Relaxed point defects in HfNb3C4 (Pm-3m)

Each is one defect in a periodic cell, named by the atoms that it adds and removes. Nearby atoms may have rearranged, and its site needn't be the most stable one. Unless it was free, the lattice is the bulk crystal's, which may come from another functional.

P in place of one C atom (C35Hf9Nb27P), relaxed in r2SCAN:
72
Lattice="0 -4.5175 -9.035 -9.035 0 4.5175 -4.5175 9.035 0" pbc="T T T"
Hf -4.516 4.516 -9.028
Nb -4.472 -2.27 -6.783
C -2.308 -2.264 -6.787
C -4.526 -0.001 -6.779
Nb -2.265 0.046 -6.765
Nb -4.54 2.249 -6.763
C -6.77 2.252 -6.783
Nb -6.796 4.484 -6.765
C -4.52 4.51 -6.774
Nb -6.785 -2.271 -4.704
Nb -11.282 2.252 -4.563
Nb -6.787 2.279 -4.551
C -9.042 -2.261 -4.52
C -4.519 -2.258 -4.523
Nb -2.259 -2.259 -4.518
Hf -9.037 -0.007 -4.516
C -6.779 0.002 -4.525
Hf -4.524 -0.002 -4.519
C -2.26 -0.007 -4.517
Nb -2.248 2.239 -4.484
C -9.035 2.257 -4.51
C -4.518 2.259 -4.518
C -11.295 4.512 -4.516
Hf -9.039 4.521 -4.514
C -6.775 4.525 -4.518
Hf -4.511 4.519 -4.516
C -4.516 6.775 -4.512
P -6.776 -2.259 -2.259
C -9.041 -0.001 -2.26
C -4.515 0.007 -2.261
Nb -2.239 0.033 -2.27
Nb -6.788 0.186 -2.268
C -11.304 2.21 -2.253
Nb -9.035 2.259 -2.259
C -6.766 2.308 -2.264
Nb -4.495 2.269 -2.272
C -2.265 2.265 -2.252
C -9.029 4.519 -2.258
Nb -6.77 4.472 -2.27
C -4.509 4.519 -2.256
Nb -8.849 6.785 -2.271
Nb -4.563 6.788 -2.252
Nb -9.221 -2.268 -2.247
Nb -11.282 4.331 -2.25
C -6.727 6.782 -2.248
Hf -9.031 -0.004 -0.004
C -6.775 0.006 -0.001
Hf -4.519 0.002 -0.007
C -2.259 0 0
Nb -2.269 2.246 -0.022
C -9.035 2.26 -0.007
Nb -6.788 2.265 0.046
C -4.519 2.262 -0.008
C -11.291 4.515 0.007
Hf -9.033 4.524 -0.002
C -6.773 4.526 -0.001
Hf -4.518 4.518 0
C -2.262 4.509 0.001
C -9.028 6.779 0.002
Nb -6.766 6.789 0.022
C -4.516 6.773 0.008
Nb -11.285 6.788 0.186
Nb -9.069 2.248 2.239
C -6.782 2.269 2.21
Nb -6.789 4.54 2.249
C -9.028 0 2.26
Nb -6.776 0 2.259
C -4.525 0 2.257
Nb -11.281 4.495 2.269
C -9.035 4.518 2.259
C -11.288 6.766 2.308
Nb -9.002 6.787 2.279
